Relaxed structures: In0.625Ga0.375As0.9375P0.0625/In0.625Ga0.375P on InP(001)

Each layer is strained to the substrate's lattice, and an alloy is one quasirandom cell.

A superlattice of the two layers (As22Ga16In32P26), relaxed in r2SCAN:
96
Lattice="8.3226 0 0 0 8.3226 0 0 0 34.4322" pbc="T T T"
In 8.313 4.173 0.744
In 8.27 8.299 0.733
Ga 4.174 4.178 0.77
Ga 4.211 8.298 0.805
As 2.159 0 2.145
As 2.173 4.162 2.165
As 6.152 4.248 2.224
P 6.156 8.235 2.202
Ga 6.197 6.295 3.606
In 6.207 2.033 3.656
In 2.108 2.074 3.709
In 2.097 6.25 3.708
As 4.285 6.254 5.131
As 8.181 6.253 5.079
As 8.306 2.076 5.214
As 4.174 2.076 5.269
In 4.21 4.209 6.743
In 8.267 4.207 6.728
In 8.275 8.282 6.739
In 4.204 8.281 6.754
As 2.085 4.269 8.255
As 2.086 8.214 8.252
As 6.233 0.001 8.374
As 6.234 4.159 8.378
In 2.119 2.072 9.712
Ga 6.217 2.076 9.724
Ga 2.118 6.249 9.697
Ga 6.227 6.244 9.706
As 0.006 6.258 10.982
As 8.218 2.057 11.098
As 4.18 6.248 11.118
As 4.28 2.066 11.234
Ga 4.211 4.197 12.526
In 8.285 4.198 12.551
Ga 4.242 8.276 12.577
In 8.241 8.274 12.627
As 2.192 4.163 13.902
As 2.2 8.32 13.937
As 6.137 4.274 14.042
P 6.11 8.204 14.068
In 6.171 2.049 15.455
In 2.151 2.095 15.476
In 2.136 6.228 15.482
Ga 6.16 6.273 15.482
As 8.217 6.258 16.843
As 8.32 2.068 16.926
As 4.245 6.166 17.026
As 4.166 2.164 17.11
In 8.304 4.186 18.439
Ga 4.182 4.184 18.484
In 4.166 8.304 18.539
In 8.314 8.301 18.476
P 2.184 4.189 19.806
P 6.14 4.169 19.827
P 2.063 8.308 19.962
P 6.258 8.322 19.963
In 2.117 2.132 21.344
In 6.21 2.125 21.342
In 2.117 6.2 21.385
In 6.21 6.203 21.352
P 8.312 2.199 22.761
P 8.305 6.129 22.777
P 4.178 2.083 22.866
P 4.185 6.243 22.883
Ga 4.196 0.004 24.133
In 8.282 0.006 24.108
Ga 4.191 4.159 24.113
Ga 8.285 4.16 24.096
P 2.074 4.161 25.267
P 2.185 0.002 25.38
P 6.241 4.16 25.429
P 6.132 0.003 25.541
In 2.109 2.122 26.76
Ga 6.21 2.122 26.764
In 2.11 6.201 26.76
Ga 6.209 6.201 26.765
P 8.219 2.083 28.054
P 4.264 2.2 28.145
P 4.262 6.122 28.15
P 8.22 6.239 28.059
In 4.203 0.003 29.472
In 8.281 0.003 29.52
Ga 4.21 4.157 29.51
In 8.293 4.158 29.529
P 2.21 4.149 30.842
P 2.106 0.01 30.902
P 6.128 4.157 30.906
P 6.217 0.002 30.986
In 2.155 6.231 32.337
In 2.158 2.089 32.382
In 6.182 2.101 32.396
In 6.18 6.219 32.384
P 0 2.087 33.745
P 0.013 6.225 33.705
P 4.16 6.245 33.934
P 4.182 2.072 33.973
